Relaxed point defects in MgAl6O10 (Cm)

Each is one defect in a periodic cell, named by the atoms that it adds and removes. Nearby atoms may have rearranged, and its site needn't be the most stable one. Unless it was free, the lattice is the bulk crystal's, which may come from another functional.

One interstitial As atom (Al72AsMg12O120, net moment 1 μB), relaxed in r2SCAN with the lattice free:
205
Lattice="-9.7786 -0.0026 -0.0257 -4.8871 8.5111 0.0156 3.3521 -0.0761 -23.047" pbc="T T T"
Mg -1.477 2.791 -23.036
Mg -6.38 -0.041 -22.919
O -4.564 -0.045 -22.287
O -2.366 1.228 -22.298
O -7.276 1.544 -22.272
O -7.274 4.1 -22.258
O -2.385 4.334 -22.268
O -4.596 5.6 -22.264
O -2.389 6.882 -22.258
O -7.256 7.188 -22.293
O 0.155 -0.044 -22.195
O -4.741 2.786 -22.175
O 0.293 2.827 -22.237
O -9.635 5.639 -22.169
Al -1.479 -0.05 -21.245
Al -3.918 1.366 -21.234
Al 0.955 1.381 -21.217
Al -6.379 2.797 -21.218
Al -8.822 4.221 -21.202
Al -3.932 4.198 -21.207
Al -1.494 5.624 -21.201
Al -3.936 7.035 -21.222
Al -8.808 7.052 -21.223
O -3.105 -0.052 -20.224
O -8.012 2.796 -20.204
O -3.125 5.614 -20.195
O 1.598 -0.052 -20.067
O -0.582 1.209 -20.067
O -5.47 1.518 -20.068
O -3.288 2.777 -20.059
O -5.471 4.04 -20.052
O -8.182 5.635 -20.054
O -10.365 6.894 -20.062
O -5.469 7.197 -20.063
O -0.589 4.374 -20.034
Mg -6.378 -0.05 -19.464
Mg -1.477 2.783 -19.457
Mg -6.367 5.621 -19.464
Al 0.143 -0.056 -18.901
Al -4.745 2.773 -18.891
Al -9.641 5.632 -18.891
Mg -3.124 -0.057 -18.32
Mg -8.013 2.784 -18.305
Mg -3.123 5.615 -18.293
O -1.313 -0.058 -17.608
O 0.865 1.203 -17.591
O -4.023 1.513 -17.595
O -6.201 2.776 -17.599
O -4.021 4.036 -17.588
O -8.913 4.359 -17.597
O -1.315 5.621 -17.574
O -8.914 6.881 -17.589
O -4.022 7.192 -17.584
O -6.367 -0.059 -17.469
O -1.475 2.781 -17.453
O -6.363 5.614 -17.458
Al -0.676 1.346 -16.539
Al -5.565 1.368 -16.541
Al -3.127 2.774 -16.525
Al -5.562 4.181 -16.537
Al -0.674 4.209 -16.521
Al -8.016 5.614 -16.529
Al -10.454 7.019 -16.533
Al -5.563 7.043 -16.534
Al -3.128 8.451 -16.509
O -7.165 1.272 -15.461
O -2.27 1.434 -15.451
O -7.157 4.273 -15.451
O -9.643 5.609 -15.451
O -4.753 2.77 -15.45
O 0.062 2.774 -15.393
O -2.268 4.108 -15.435
O -4.825 5.609 -15.398
O -7.157 6.948 -15.447
O -2.274 7.11 -15.426
O -9.72 8.445 -15.397
O -4.756 8.447 -15.443
Al -7.977 2.772 -14.756
Al -3.087 5.605 -14.73
Al -7.978 8.444 -14.742
Al -1.4 2.773 -14.097
Al -6.286 5.606 -14.107
Al -11.185 8.44 -14.106
Al -4.828 2.763 -13.593
Al -9.718 5.603 -13.594
Al -4.833 8.443 -13.593
O -5.768 1.349 -13.175
O -0.87 1.347 -13.159
O -5.752 4.185 -13.161
O -10.654 7.016 -13.165
O -5.756 7.024 -13.158
O -3.069 2.767 -13.121
O -0.865 4.184 -13.139
O -7.956 5.605 -13.132
O -3.079 8.441 -13.11
O -7.948 2.773 -13.04
O -3.057 5.593 -13.014
O -7.954 8.44 -13.029
Al -7.279 1.347 -11.959
Al -2.393 1.345 -11.939
Al -7.268 4.19 -11.949
Al -2.382 4.175 -11.918
Al -7.28 7.02 -11.938
Al -2.388 7.008 -11.924
O -3.958 1.346 -10.876
O -8.802 1.35 -10.855
O -6.568 2.768 -10.867
O -1.727 2.753 -10.876
O -6.603 5.602 -10.9
O -8.836 7.005 -10.857
O -11.512 8.429 -10.913
O -6.573 8.432 -10.876
O -8.792 4.199 -10.843
O -3.909 4.173 -10.81
O -1.675 5.589 -10.832
O -3.908 6.996 -10.827
Al -4.824 2.764 -10.284
Al -9.714 5.589 -10.276
Al -4.816 8.424 -10.345
Al -8.267 2.786 -9.82
Al -3.383 5.58 -9.767
Al -8.374 8.43 -9.826
Al -11.514 8.416 -9.153
Al -1.698 2.751 -9.103
Al -6.587 5.584 -9.135
O -2.63 1.199 -8.643
O -7.441 1.474 -8.583
O -9.685 2.822 -8.645
O -4.821 5.563 -8.575
O -12.341 6.867 -8.559
O -7.491 7.115 -8.616
O -9.785 8.42 -8.612
O -4.904 8.388 -8.551
O -4.94 2.765 -8.468
O -7.428 4.055 -8.535
O -2.552 4.293 -8.503
O -9.831 5.586 -8.451
Al -6.604 8.396 -7.576
Al -8.962 1.311 -7.491
Al -4.163 1.365 -7.37
Al -4.121 7.031 -7.388
Al -6.538 2.784 -7.348
Al -4.136 4.147 -7.297
Al -9.046 4.19 -7.317
Al -11.439 5.561 -7.323
Al -9.065 6.969 -7.325
O -0.888 1.439 -6.908
O -5.799 6.956 -6.657
O -5.772 1.351 -6.501
O -3.323 2.74 -6.481
O -10.666 4.127 -6.454
O -5.759 4.186 -6.454
O -8.205 5.585 -6.47
O -10.679 7.003 -6.472
O -13.073 8.435 -6.546
O -8.288 8.415 -6.492
O -8.213 2.744 -6.361
O -3.33 5.624 -6.327
Al -6.574 5.611 -5.776
Al -11.45 8.447 -5.788
Al -1.728 2.688 -5.692
As -0.873 0.429 -5.082
Al -3.206 0.114 -4.519
Al -8.138 2.869 -4.444
Al -3.251 5.716 -4.417
O -6.513 0.034 -3.99
O -6.48 5.721 -3.957
O -6.494 2.867 -3.859
O -8.93 4.305 -3.851
O -11.385 5.754 -3.858
O -8.886 7.169 -3.866
O -4.027 1.487 -3.815
O -1.616 2.96 -3.837
O -4.058 4.301 -3.816
O -4.046 7.124 -3.706
O -8.913 1.517 -3.627
O -1.69 0.016 -3.331
Al -5.643 1.485 -2.928
Al -3.251 2.912 -2.864
Al -5.674 4.247 -2.913
Al -10.563 4.364 -2.929
Al -8.134 5.721 -2.923
Al -10.516 7.128 -2.94
Al -8.108 0.027 -2.829
Al -5.614 7.098 -2.688
Al -0.74 1.507 -2.599
O -4.865 2.878 -1.902
O -9.736 5.732 -1.939
O -5.023 0.034 -1.769
O 0.105 0.031 -1.74
O -7.147 1.275 -1.718
O -2.314 4.175 -1.676
O -7.193 4.436 -1.743
O -5.048 5.667 -1.667
O -12.046 7.308 -1.715
O -2.322 1.709 -1.597
O -9.936 2.944 -1.635
O -7.214 6.875 -1.637
Mg -3.183 0.031 -1.209
Mg -8.083 2.851 -1.147
Mg -3.213 5.75 -1.103
Al -6.432 0.031 -0.553
Al -11.39 2.961 -0.487
Al -6.498 5.641 -0.499
Mg -9.722 5.709 -0.015
